Relaxed surfaces of Co3CuN (Pm-3m)

Miller indices refer to the conventional cell with roughly a = 3.7 Å. A slab's termination, or an adsorbate's site, needn't be the most stable one. Unless it was free, the lattice is the bulk crystal's, which may come from another functional.

A (100) slab (9 Co, 3 Cu and 3 N atoms, net moment 15.2 μB), relaxed in r2SCAN with the first 5 atoms held:
15
Lattice="3.7219 0 0 0 3.7219 0 0 0 23.4448" pbc="T T F"
Co 1.861 0 10.792
Co 0 1.861 10.792
N 1.861 1.861 10.792
Cu 0 0 12.653
Co 1.861 1.861 12.653
N 1.861 1.861 6.964
Co 1.861 0 7.165
Co 0 1.861 7.165
Co 1.861 1.861 8.915
Cu 0 0 8.951
Co 1.861 0 14.547
Co 0 1.861 14.547
N 1.861 1.861 14.502
Cu 0 0 16.322
Co 1.861 1.861 16.341

A (111) slab (30 Co, 10 Cu and 10 N atoms, net moment 51.7 μB), relaxed in r2SCAN:
50
Lattice="5.2636 0 0 0 9.1168 0 0 0 24.8843" pbc="T T F"
N 0 0.032 7.163
Co 0 7.622 8.119
Co 1.302 0.708 8.158
Co 3.962 0.708 8.158
Cu 0 3.059 8.196
Co 2.632 3.177 8.236
Co 1.434 5.236 8.24
Co 3.83 5.236 8.24
Cu 2.632 7.546 8.207
N 0 6.041 9.122
N 2.632 1.556 9.157
Cu 0 0.003 10.297
Co 2.632 0.028 10.292
Co 1.326 2.275 10.306
Co 3.937 2.275 10.306
Co 0 4.57 10.305
Co 1.286 6.831 10.279
Co 3.977 6.831 10.279
Cu 2.632 4.559 10.371
N 2.632 7.59 11.336
N 0 3.045 11.367
Co 0 1.519 12.442
Cu 2.632 1.519 12.442
Cu 0 6.078 12.442
Co 2.632 6.078 12.442
Co 1.315 8.359 12.419
Co 3.949 8.359 12.419
Co 1.315 3.797 12.465
Co 3.949 3.797 12.465
N 2.632 4.566 13.548
N 0 9.111 13.517
Cu 2.632 7.596 14.513
Co 1.326 0.764 14.578
Co 3.937 0.764 14.578
Cu 0 3.036 14.587
Co 2.632 3.011 14.592
Co 1.286 5.325 14.605
Co 3.977 5.325 14.605
Co 0 7.585 14.579
N 2.632 1.483 15.727
N 0 6.115 15.762
Co 1.434 6.919 16.645
Co 3.83 6.919 16.645
Co 2.632 8.978 16.649
Co 1.302 2.331 16.726
Co 3.962 2.331 16.726
Cu 2.632 4.61 16.678
Cu 0 9.097 16.688
Co 0 4.534 16.765
N 0 3.007 17.721

A (210) slab (42 Co, 14 Cu and 14 N atoms, net moment 73.1 μB), relaxed in r2SCAN with the first 24 atoms held:
70
Lattice="7.4438 0 0 0 8.3225 0 0 0 25.7915" pbc="T T F"
Cu 0 3.329 11.231
Cu 3.722 3.329 11.231
Co 1.861 7.49 11.231
Co 5.583 7.49 11.231
Co 1.861 1.664 12.063
Co 5.583 1.664 12.063
Co 0 5.826 12.063
N 1.861 5.826 12.063
Co 3.722 5.826 12.063
N 5.583 5.826 12.063
Cu 0 0 12.896
Cu 3.722 0 12.896
Co 1.861 4.161 12.896
Co 5.583 4.161 12.896
Co 0 2.497 13.728
N 1.861 2.497 13.728
Co 3.722 2.497 13.728
N 5.583 2.497 13.728
Co 1.861 6.658 13.728
Co 5.583 6.658 13.728
Co 1.861 0.832 14.56
Co 5.583 0.832 14.56
Cu 0 4.993 14.56
Cu 3.722 4.993 14.56
N 1.865 7.441 7.076
N 5.579 7.441 7.076
Co 3.722 7.528 7.207
Co 0 7.558 7.228
Co 1.883 5.871 8.001
Co 5.561 5.871 8.001
Cu 0 1.647 8.126
Cu 3.722 1.624 8.13
N 1.862 4.14 8.628
N 5.582 4.14 8.628
Co 1.849 0.021 8.689
Co 5.595 0.021 8.689
Co 0 4.144 8.792
Co 3.722 4.134 8.789
Co 1.86 2.546 9.568
Co 5.583 2.546 9.568
Cu 0 6.647 9.612
Cu 3.722 6.659 9.613
N 1.861 0.848 10.385
N 5.583 0.848 10.385
Co 1.862 4.966 10.375
Co 5.581 4.966 10.375
Co 0 0.824 10.464
Co 3.722 0.826 10.471
Co 3.722 7.504 15.308
Co 1.85 3.355 15.431
Co 5.594 3.355 15.431
Co 0 7.463 15.441
N 1.858 7.463 15.4
N 5.586 7.463 15.4
Cu 0 1.646 16.141
Cu 3.722 1.693 16.229
Co 1.908 5.755 16.179
Co 5.536 5.755 16.179
Co 2.022 0.095 17.039
Co 5.422 0.095 17.039
Co 0 4.305 17.047
Co 3.722 4.161 17.064
N 1.861 4.163 17.202
N 5.583 4.163 17.202
Co 1.787 2.303 17.674
Co 5.656 2.303 17.674
Cu 3.722 6.727 17.739
Co 1.171 6.592 18.221
Co 6.273 6.592 18.221
Cu 0 0.472 18.297

A (211) slab (21 Co, 7 Cu and 7 N atoms, net moment 36.5 μB), relaxed in r2SCAN with the first 12 atoms held:
35
Lattice="5.2636 0 0 0 6.4466 0 0 0 24.7763" pbc="T T F"
Co 1.316 4.298 10.869
Co 3.948 4.298 10.869
Co 0 0 11.628
Cu 2.632 0 11.628
N 2.632 3.223 11.628
Co 1.316 2.149 12.388
Co 3.948 2.149 12.388
N 0 1.074 13.148
Cu 0 4.298 13.148
Co 2.632 4.298 13.148
Co 1.316 0 13.908
Co 3.948 0 13.908
Cu 0 0.054 7.275
Co 2.632 6.157 7.276
Co 1.2 2.215 7.955
Co 4.064 2.215 7.955
N 2.632 1.138 8.476
Co 0 4.207 8.557
Cu 2.632 4.21 8.606
Co 1.348 0.023 9.377
Co 3.916 0.023 9.377
Co 2.632 2.133 10.11
N 0 5.385 10.075
Cu 0 2.153 10.169
Cu 2.632 2.159 14.636
Co 0 2.197 14.676
N 2.632 5.341 14.697
Co 1.283 4.287 15.421
Co 3.981 4.287 15.421
Cu 0 0.013 16.097
Co 2.632 0.008 16.201
N 0 3.307 16.309
Co 1.303 2.095 16.825
Co 3.96 2.095 16.825
N 2.632 1.172 17.56
